Relaxed structures from a DFT study of In on Ga's site at the threading screw (c-type) dislocation in GaN (P63mc)

They can include metastable forms and reference structures, such as a clean host or a free molecule. Learned potentials proposed many of the starting structures, and made any amorphous part.

The defect in the dipole's cell (Ga335InN336, charge -1, net moment 1 μB), relaxed in r2SCAN:
672
Lattice="17.5781 -19.2567 2.5678 20.6375 19.2567 -2.5087 0 0 10.3674" pbc="T T T"
N 15.391 13.302 -1.398
N 16.968 10.537 -1.34
N 23.315 10.563 -1.299
N 24.903 13.326 -1.287
N 20.142 10.552 -1.242
N 18.559 13.31 -1.191
N 21.732 13.321 -1.159
N 23.309 16.09 -0.988
Ga 13.747 8.71 -0.918
Ga 26.519 8.725 -0.877
N 20.142 16.079 -0.949
Ga 15.348 11.46 -0.804
Ga 15.338 5.957 -0.657
Ga 24.912 5.985 -0.669
Ga 16.938 8.708 -0.683
Ga 23.327 8.727 -0.662
Ga 24.928 11.473 -0.726
Ga 20.133 8.718 -0.595
Ga 18.539 11.459 -0.619
Ga 21.734 11.469 -0.594
Ga 16.945 14.209 -0.578
Ga 18.533 5.967 -0.507
Ga 21.725 5.978 -0.508
Ga 20.138 14.21 -0.461
Ga 23.33 14.219 -0.506
Ga 16.942 3.217 -0.325
Ga 20.128 3.227 -0.276
Ga 23.306 3.239 -0.342
N 4.26 3.244 -0.249
Ga 18.545 16.957 -0.244
Ga 21.722 16.963 -0.224
Ga 12.195 0.464 0.023
Ga 15.374 0.469 -0.006
Ga 18.551 0.471 0.005
Ga 21.712 0.481 0.01
Ga 24.85 0.498 -0.017
N 32.845 3.195 -0.001
N 7.501 3.236 0.059
N 9.267 0.391 0.236
Ga 2.645 2.289 0.234
Ga 23.372 -2.265 0.372
Ga 5.836 2.289 0.355
Ga 34.47 2.259 0.387
N 28.277 -3.131 0.482
Ga 13.821 -2.286 0.484
N 31.216 5.941 0.494
N 9.053 5.958 0.502
Ga 26.561 -2.236 0.599
In 31.124 1.934 0.621
N 29.412 3.234 0.711
N 10.619 8.714 0.694
N 29.656 8.725 0.748
Ga 24.976 -5.014 0.776
N 8.951 -3.151 0.781
N 10.738 3.221 0.809
N 7.435 -5.93 0.925
Ga 12.242 -5.029 0.912
Ga 10.635 -2.246 0.942
Ga 9.053 2.389 0.874
Ga 7.396 5.038 0.873
Ga 32.861 4.975 0.853
N 12.218 5.953 0.972
N 28.044 5.983 0.951
N 13.789 8.707 1.037
Ga 10.65 -7.779 1.149
Ga 26.571 -7.766 1.076
N 31.431 -3.165 1.135
Ga 8.986 7.788 1.149
N 26.478 8.739 1.078
N 15.39 11.449 1.149
Ga 28.164 -4.964 1.176
N 24.9 11.499 1.229
N 5.824 -3.168 1.32
N 26.391 3.239 1.35
N 15.363 5.928 1.3
N 24.87 5.983 1.284
N 16.959 8.693 1.271
N 23.302 8.732 1.292
N 18.554 11.465 1.334
Ga 29.74 -7.771 1.44
Ga 9.066 -4.99 1.368
N 13.792 3.143 1.44
Ga 10.581 5.031 1.392
Ga 29.683 5.013 1.354
N 18.539 5.939 1.448
N 21.711 5.956 1.446
N 20.131 8.711 1.358
N 21.725 11.483 1.359
N 16.983 14.223 1.375
N 23.316 14.252 1.448
Ga 7.48 -7.777 1.506
N 34.556 -3.174 1.513
Ga 29.844 -2.122 1.537
Ga 12.161 7.797 1.535
N 20.145 14.236 1.493
N 27.798 0.477 1.632
N 16.956 3.171 1.632
N 23.282 3.197 1.613
Ga 28.107 7.808 1.562
Ga 13.752 10.549 1.642
Ga 31.34 -5.02 1.673
N 7.171 -0.374 1.666
N 20.125 3.186 1.679
Ga 26.522 10.567 1.724
N 18.563 16.994 1.709
N 21.728 17.001 1.731
Ga 5.883 -5.035 1.79
N 4.182 -0.392 1.808
Ga 26.495 5.085 1.829
Ga 15.341 7.791 1.839
Ga 15.366 13.269 1.833
Ga 7.405 -2.255 1.893
N 1.058 -0.412 1.853
N 36.136 -0.414 1.915
N 33.015 -0.349 1.85
N 15.399 0.398 1.95
N 24.861 0.42 1.941
Ga 27.994 2.312 1.876
Ga 13.745 5.034 1.869
Ga 24.918 7.824 1.857
Ga 16.947 10.534 1.89
Ga 23.331 10.564 1.932
Ga 24.934 13.317 1.942
N 30.051 -0.235 1.988
N 12.245 0.294 1.979
N 18.561 0.421 1.96
N 21.72 0.429 1.966
Ga 18.538 7.796 1.998
Ga 21.731 7.809 2.004
Ga 20.139 10.549 1.989
Ga 18.547 13.288 2.037
Ga 32.947 -2.271 2.139
Ga 12.224 2.223 2.056
Ga 16.94 5.047 2.099
Ga 23.319 5.067 2.086
Ga 21.738 13.303 2.07
Ga 4.261 -2.281 2.191
N 2.635 2.353 2.19
Ga 20.132 5.056 2.164
Ga 23.333 16.056 2.24
N 15.421 -16.035 2.311
N 18.627 -16.021 2.253
N 17.004 -2.338 2.279
N 20.188 -2.328 2.259
N 23.38 -2.328 2.332
Ga 8.81 0.346 2.309
Ga 15.37 2.291 2.319
Ga 24.889 2.32 2.273
N 5.815 2.381 2.304
Ga 20.139 16.041 2.28
N 13.83 -2.362 2.436
Ga 18.545 2.302 2.397
Ga 21.722 2.311 2.394
N 34.468 2.359 2.355
N 17.006 -13.292 2.507
N 20.217 -13.283 2.512
N 18.604 -5.075 2.485
N 21.799 -5.068 2.53
N 18.608 -10.551 2.609
N 17.006 -7.817 2.633
N 20.208 -7.81 2.617
N 15.412 -5.084 2.587
N 26.599 -2.342 2.575
Ga 2.623 0.463 2.592
Ga 5.729 0.475 2.587
N 13.787 -13.302 2.665
N 23.429 -13.285 2.692
N 15.401 -10.559 2.69
N 21.815 -10.545 2.684
N 24.995 -5.057 2.731
Ga 16.988 -0.454 2.701
Ga 20.151 -0.447 2.701
Ga 23.309 -0.435 2.722
Ga 26.475 -0.418 2.722
Ga 34.575 0.456 2.686
Ga 37.699 0.456 2.669
Ga 17.032 -16.976 2.805
N 13.809 -7.823 2.801
N 23.408 -7.802 2.753
Ga 13.838 -0.46 2.755
Ga 31.597 0.574 2.848
N 8.968 2.273 2.83
N 31.237 2.456 2.782
N 7.426 5.065 2.827
N 32.859 5.103 2.813
N 12.195 -10.55 2.92
N 25.016 -10.546 2.915
N 12.231 -5.094 2.865
N 10.68 -2.422 2.902
N 26.599 -7.794 3.031
Ga 18.603 -3.205 2.977
Ga 21.784 -3.194 3.009
Ga 4.213 3.216 2.977
Ga 15.417 -14.234 3.129
Ga 18.612 -14.221 3.062
Ga 21.798 -14.217 3.148
N 10.61 -7.777 3.106
N 28.19 -5.058 3.132
Ga 15.436 -3.214 3.068
Ga 10.716 -0.536 3.111
N 9.032 7.774 3.107
Ga 17.015 -11.476 3.241
Ga 20.203 -11.465 3.242
Ga 17.022 -5.966 3.205
Ga 20.201 -5.954 3.181
Ga 24.975 -3.169 3.174
Ga 15.427 -8.728 3.346
Ga 18.611 -8.715 3.259
Ga 21.795 -8.706 3.323
Ga 23.383 -5.942 3.307
N 9.013 -4.994 3.329
Ga 7.383 3.184 3.272
Ga 32.89 3.235 3.253
N 29.629 5.042 3.307
Ga 13.824 -11.485 3.395
Ga 23.386 -11.462 3.402
N 29.784 -7.786 3.397
Ga 13.85 -5.982 3.388
Ga 12.3 -3.245 3.368
N 10.627 4.976 3.353
Ga 24.974 -8.705 3.535
N 7.436 -7.757 3.463
N 29.886 -2.487 3.464
N 12.203 7.759 3.494
N 28.065 7.799 3.518
Ga 12.236 -8.719 3.577
Ga 26.552 -5.943 3.595
N 31.416 -5.074 3.622
N 13.789 10.535 3.598
Ga 10.646 -11.491 3.693
Ga 10.656 -5.942 3.732
N 5.851 -4.982 3.748
Ga 28.162 -3.217 3.673
Ga 8.981 5.934 3.727
Ga 31.288 5.94 3.716
N 26.489 10.565 3.68
N 27.956 2.292 3.822
N 13.791 4.99 3.827
N 26.45 5.061 3.785
N 15.373 7.769 3.795
N 24.89 7.811 3.811
N 16.966 10.537 3.843
N 15.384 13.302 3.785
Ga 9.065 -8.704 3.91
Ga 28.149 -8.7 3.864
N 7.436 -2.172 3.852
Ga 29.746 -0.631 3.949
Ga 29.659 3.191 3.885
Ga 10.572 8.71 3.921
N 20.142 10.551 3.942
N 23.314 10.565 3.885
N 24.902 13.327 3.897
Ga 29.743 -5.947 4.021
Ga 9.083 -3.17 3.986
N 12.239 2.179 4.001
Ga 10.565 3.144 4.002
N 23.295 5.044 4.041
N 18.549 7.782 3.951
N 21.721 7.797 3.958
Ga 29.703 8.713 3.975
N 18.558 13.307 3.99
N 21.731 13.322 4.025
N 32.997 -2.263 4.084
N 4.266 -2.233 4.147
N 16.959 5.016 4.053
N 20.13 5.03 4.117
Ga 7.482 -5.936 4.153
N 24.858 2.288 4.227
Ga 12.152 5.94 4.2
Ga 28.106 5.966 4.174
N 20.133 16.079 4.235
N 23.305 16.091 4.196
N 15.374 2.249 4.273
N 21.711 2.277 4.348
Ga 13.747 8.708 4.265
Ga 26.52 8.726 4.306
Ga 31.375 -3.278 4.369
N 18.545 2.266 4.352
Ga 15.346 11.459 4.379
Ga 5.904 -3.179 4.545
N 2.664 0.504 4.544
N 5.861 0.538 4.519
Ga 15.339 5.956 4.527
Ga 24.913 5.991 4.517
Ga 16.938 8.707 4.5
Ga 23.326 8.729 4.523
Ga 24.928 11.474 4.458
N 34.539 0.487 4.64
N 37.703 0.494 4.622
Ga 26.492 3.262 4.572
Ga 20.133 8.717 4.588
Ga 18.539 11.457 4.564
Ga 21.733 11.469 4.589
Ga 16.944 14.2 4.603
Ga 34.532 -3.231 4.731
N 13.77 -0.51 4.711
N 16.965 -0.492 4.655
N 20.14 -0.484 4.655
N 23.293 -0.481 4.675
N 26.391 -0.474 4.685
Ga 13.738 3.205 4.663
Ga 18.534 5.967 4.677
Ga 21.726 5.979 4.676
Ga 20.135 14.21 4.723
Ga 23.329 14.219 4.677
N 17.028 -16.914 4.762
N 31.355 0.406 4.759
Ga 23.313 3.243 4.84
N 18.589 -3.229 4.932
Ga 7.513 -0.404 4.905
Ga 28.022 0.508 4.855
N 4.261 3.245 4.934
Ga 16.944 3.217 4.859
Ga 20.132 3.227 4.908
Ga 18.531 16.95 4.939
N 18.614 -14.171 5.017
N 15.386 -3.235 5.024
N 21.792 -3.224 4.966
Ga 4.271 -0.45 5.043
Ga 21.717 16.962 4.96
N 15.417 -14.173 5.086
N 21.809 -14.163 5.102
N 20.206 -5.965 5.136
N 25.003 -3.217 5.136
Ga 1.078 -0.462 5.085
Ga 32.951 -0.52 5.107
Ga 36.117 -0.476 5.149
N 10.466 -0.406 5.09
N 17.01 -11.44 5.195
N 20.212 -11.435 5.195
N 18.609 -8.703 5.212
N 17.001 -5.969 5.159
Ga 12.195 0.464 5.207
Ga 15.376 0.469 5.178
Ga 18.555 0.472 5.19
Ga 21.723 0.483 5.196
Ga 24.868 0.516 5.159
N 7.501 3.236 5.243
N 32.849 3.229 5.217
N 13.809 -11.437 5.349
N 15.405 -8.706 5.3
N 21.814 -8.702 5.277
N 13.794 -5.968 5.344
N 23.413 -5.962 5.264
N 12.165 -3.21 5.331
N 23.413 -11.444 5.357
N 9.267 0.391 5.42
Ga 2.646 2.29 5.418
Ga 15.434 -16.052 5.537
Ga 18.616 -16.046 5.482
N 12.199 -8.706 5.534
N 25.015 -8.712 5.492
Ga 17 -2.285 5.508
Ga 20.185 -2.279 5.487
Ga 5.836 2.289 5.539
N 26.615 -5.952 5.556
N 28.242 -3.172 5.641
Ga 23.373 -2.262 5.559
Ga 34.483 2.263 5.575
Ga 17.019 -13.3 5.736
Ga 20.2 -13.293 5.742
N 10.607 -11.464 5.65
N 10.592 -5.94 5.692
Ga 18.606 -5.036 5.715
Ga 13.821 -2.285 5.668
N 9.053 5.957 5.686
N 31.234 5.959 5.676
Ga 18.609 -10.544 5.839
N 28.197 -8.719 5.822
Ga 20.203 -7.786 5.847
Ga 15.422 -5.042 5.817
Ga 21.793 -5.027 5.76
Ga 26.558 -2.234 5.77
Ga 31.285 2.241 5.844
N 29.599 3.196 5.849
Ga 13.839 -13.296 5.887
Ga 23.381 -13.296 5.918
Ga 15.426 -10.548 5.92
Ga 21.795 -10.539 5.914
N 9.021 -8.703 5.867
Ga 17.017 -7.793 5.863
N 10.619 8.712 5.878
N 29.658 8.724 5.932
Ga 13.831 -7.797 6.03
Ga 23.389 -7.781 5.982
N 29.79 -5.946 5.98
Ga 24.975 -5.01 5.96
N 8.951 -3.149 5.965
N 10.739 3.22 5.993
Ga 12.237 -10.552 6.146
Ga 24.98 -10.545 6.143
N 7.434 -5.929 6.109
Ga 12.243 -5.028 6.096
Ga 10.635 -2.246 6.126
Ga 9.053 2.389 6.058
Ga 7.397 5.038 6.057
Ga 32.88 5.016 6.052
N 28.066 5.957 6.131
N 12.219 5.952 6.156
N 13.79 8.703 6.221
Ga 10.651 -7.777 6.332
Ga 26.566 -7.772 6.259
N 31.389 -3.166 6.305
Ga 8.986 7.788 6.333
N 26.486 8.727 6.262
N 15.393 11.441 6.333
Ga 28.145 -4.987 6.358
N 24.903 11.493 6.413
N 5.822 -3.167 6.504
N 26.488 3.171 6.527
Ga 29.713 4.998 6.509
N 15.366 5.926 6.484
N 24.897 5.955 6.472
N 16.961 8.689 6.454
N 20.137 8.705 6.542
N 23.312 8.72 6.477
N 18.559 11.457 6.517
N 21.73 11.478 6.543
Ga 29.738 -7.776 6.623
Ga 9.066 -4.989 6.552
N 13.794 3.142 6.624
Ga 10.582 5.031 6.575
N 18.544 5.936 6.632
N 21.722 5.948 6.63
N 16.995 14.205 6.556
N 23.319 14.25 6.632
Ga 7.48 -7.776 6.69
N 34.544 -3.186 6.687
Ga 29.725 -2.217 6.678
Ga 12.161 7.795 6.719
Ga 28.115 7.791 6.74
N 20.15 14.231 6.676
N 7.169 -0.374 6.85
N 28.235 0.346 6.84
N 16.962 3.169 6.816
N 23.32 3.184 6.797
Ga 13.755 10.545 6.826
Ga 31.328 -5.026 6.853
N 20.14 3.181 6.863
Ga 26.525 10.559 6.907
N 18.571 16.986 6.892
N 21.732 17 6.914
Ga 5.882 -5.034 6.973
N 1.045 -0.412 7.039
N 4.178 -0.392 6.992
Ga 28.135 2.279 7.013
Ga 26.527 5.046 7.01
Ga 15.343 7.788 7.023
Ga 24.929 7.806 7.04
Ga 15.373 13.26 7.016
Ga 7.404 -2.255 7.077
N 32.945 -0.417 7.05
N 36.101 -0.42 7.104
N 15.405 0.397 7.133
N 18.574 0.42 7.144
N 24.953 0.413 7.117
Ga 13.747 5.033 7.053
Ga 16.95 10.529 7.074
Ga 23.336 10.557 7.115
Ga 24.936 13.314 7.125
N 29.517 -0.313 7.199
N 12.248 0.293 7.162
N 21.756 0.426 7.151
Ga 12.226 2.223 7.24
Ga 18.541 7.793 7.182
Ga 21.736 7.803 7.188
Ga 20.144 10.543 7.173
Ga 18.555 13.277 7.222
Ga 32.924 -2.322 7.324
Ga 16.943 5.045 7.283
Ga 20.138 5.052 7.348
Ga 23.332 5.057 7.271
Ga 21.743 13.299 7.254
N 18.628 -16.019 7.437
Ga 4.259 -2.281 7.375
N 20.198 -2.327 7.442
N 2.633 2.352 7.373
Ga 23.335 16.054 7.423
N 15.423 -16.024 7.493
N 17.008 -2.337 7.462
N 23.402 -2.325 7.517
Ga 8.809 0.346 7.494
Ga 15.373 2.29 7.503
Ga 24.936 2.309 7.462
N 34.47 2.332 7.531
N 5.814 2.382 7.488
Ga 20.146 16.037 7.463
N 13.833 -2.362 7.619
Ga 18.554 2.301 7.581
Ga 21.742 2.309 7.578
N 17.01 -13.288 7.691
N 20.219 -13.282 7.696
N 18.607 -5.072 7.668
N 21.805 -5.064 7.714
N 26.642 -2.36 7.744
N 13.8 -13.289 7.846
N 18.61 -10.548 7.793
N 17.009 -7.814 7.817
N 20.21 -7.807 7.801
N 15.414 -5.083 7.77
Ga 2.616 0.463 7.775
Ga 5.726 0.475 7.771
Ga 31.378 0.476 7.784
N 31.256 2.366 7.84
N 23.43 -13.284 7.876
N 15.405 -10.554 7.874
N 21.817 -10.543 7.868
N 23.411 -7.799 7.937
N 25.003 -5.051 7.915
Ga 13.841 -0.46 7.938
Ga 16.996 -0.453 7.884
Ga 20.171 -0.445 7.884
Ga 23.359 -0.433 7.905
Ga 26.561 -0.438 7.892
Ga 34.512 0.434 7.871
Ga 37.677 0.451 7.85
Ga 17.033 -16.972 7.988
N 13.811 -7.82 7.984
N 12.231 -5.094 8.048
N 8.967 2.273 8.014
N 7.426 5.065 8.01
N 32.846 5.068 8.004
N 12.2 -10.544 8.104
N 25.017 -10.546 8.099
N 10.68 -2.422 8.085
Ga 18.614 -14.22 8.247
N 26.6 -7.795 8.216
Ga 18.61 -3.202 8.161
Ga 21.797 -3.189 8.194
Ga 4.211 3.216 8.161
Ga 15.424 -14.228 8.316
Ga 21.799 -14.216 8.332
N 10.61 -7.777 8.29
N 28.197 -5.068 8.32
Ga 15.439 -3.213 8.252
Ga 10.717 -0.536 8.294
N 9.033 7.775 8.291
Ga 17.018 -11.473 8.426
Ga 20.204 -11.464 8.426
Ga 18.613 -8.713 8.442
Ga 17.024 -5.964 8.389
Ga 20.205 -5.951 8.365
Ga 25.001 -3.162 8.362
Ga 32.879 3.175 8.421
Ga 15.429 -8.725 8.531
Ga 21.797 -8.704 8.506
Ga 23.388 -5.938 8.49
N 9.014 -4.995 8.513
Ga 7.382 3.185 8.456
N 10.626 4.977 8.537
N 29.619 5.03 8.478
Ga 13.829 -11.476 8.58
Ga 23.386 -11.462 8.586
N 7.436 -7.759 8.647
N 29.786 -7.793 8.581
Ga 13.851 -5.98 8.571
Ga 12.301 -3.244 8.551
N 29.924 -2.514 8.623
Ga 24.975 -8.704 8.719
N 12.203 7.76 8.678
N 28.064 7.796 8.697
Ga 12.238 -8.715 8.761
Ga 26.554 -5.945 8.784
N 31.422 -5.089 8.803
N 13.79 10.537 8.783
Ga 10.65 -11.481 8.879
Ga 10.656 -5.941 8.916
N 5.852 -4.983 8.931
Ga 28.189 -3.236 8.883
Ga 8.98 5.935 8.91
Ga 31.285 5.924 8.904
N 26.489 10.563 8.862
Ga 28.15 -8.703 9.049
N 7.436 -2.172 9.036
N 27.915 2.223 8.967
N 13.791 4.991 9.011
N 26.451 5.04 8.966
N 15.373 7.77 8.978
N 24.892 7.804 8.993
Ga 9.065 -8.705 9.094
Ga 29.529 3.237 9.129
N 18.549 7.782 9.135
N 21.721 7.796 9.141
Ga 10.573 8.713 9.105
Ga 29.751 -5.958 9.207
Ga 9.084 -3.17 9.169
Ga 29.666 -0.728 9.233
N 12.238 2.179 9.185
Ga 10.564 3.144 9.185
N 16.958 5.016 9.237
N 23.294 5.039 9.224
Ga 29.702 8.709 9.159
Ga 7.482 -5.937 9.336
N 33.027 -2.323 9.265
N 4.267 -2.234 9.33
N 20.129 5.03 9.301
N 24.844 2.271 9.412
Ga 12.151 5.941 9.383
Ga 28.092 5.973 9.367
N 15.373 2.249 9.457
N 18.542 2.266 9.535
N 21.704 2.275 9.53
Ga 31.393 -3.298 9.566
Ga 5.905 -3.18 9.729
N 31.33 0.182 9.682
N 2.663 0.503 9.727
N 5.86 0.538 9.702
N 16.961 -0.493 9.838
N 20.132 -0.486 9.836
N 26.32 -0.536 9.821
N 34.524 0.47 9.818
N 37.7 0.491 9.802
Ga 13.736 3.205 9.846
Ga 26.477 3.241 9.767
N 17.024 -16.918 9.944
Ga 34.554 -3.256 9.923
N 13.769 -0.51 9.894
N 23.273 -0.487 9.852
N 18.588 -3.23 10.116
N 21.79 -3.227 10.149
Ga 7.513 -0.404 10.088
Ga 27.937 0.445 10.124
N 18.611 -14.174 10.201
N 15.385 -3.237 10.208
Ga 32.947 -0.569 10.231
Ga 4.271 -0.45 10.226
N 15.409 -14.184 10.272
N 21.808 -14.163 10.286
N 17 -5.972 10.343
N 20.205 -5.966 10.319
N 25.005 -3.225 10.323
Ga 1.076 -0.463 10.266
Ga 36.113 -0.479 10.326
N 10.466 -0.407 10.273
N 17.007 -11.445 10.379
N 20.211 -11.437 10.379
N 18.608 -8.705 10.396
N 23.414 -5.964 10.447
N 13.804 -11.451 10.535
N 23.414 -11.443 10.541
N 15.403 -8.711 10.485
N 21.813 -8.703 10.46
N 13.793 -5.97 10.528
N 12.165 -3.211 10.515
Ga 15.428 -16.067 10.722
Ga 18.613 -16.05 10.665
N 12.198 -8.712 10.718
N 25.018 -8.709 10.676
N 26.626 -5.941 10.744
Ga 16.999 -2.286 10.691
Ga 20.184 -2.28 10.669
N 10.604 -11.477 10.837
Ga 17.013 -13.306 10.92
Ga 20.198 -13.294 10.925
N 10.592 -5.942 10.875
Ga 18.605 -5.037 10.898
Ga 21.793 -5.029 10.943
Ga 18.607 -10.546 11.023
N 28.2 -8.716 11.007
Ga 17.015 -7.796 11.047
Ga 20.202 -7.788 11.031
Ga 15.422 -5.043 11
Ga 13.827 -13.315 11.077
Ga 23.381 -13.296 11.102
Ga 15.421 -10.555 11.104
Ga 21.794 -10.54 11.097
N 9.021 -8.706 11.051
Ga 13.83 -7.8 11.215
Ga 23.389 -7.782 11.166
N 29.799 -5.938 11.166
Ga 12.235 -10.559 11.331
Ga 24.981 -10.543 11.327
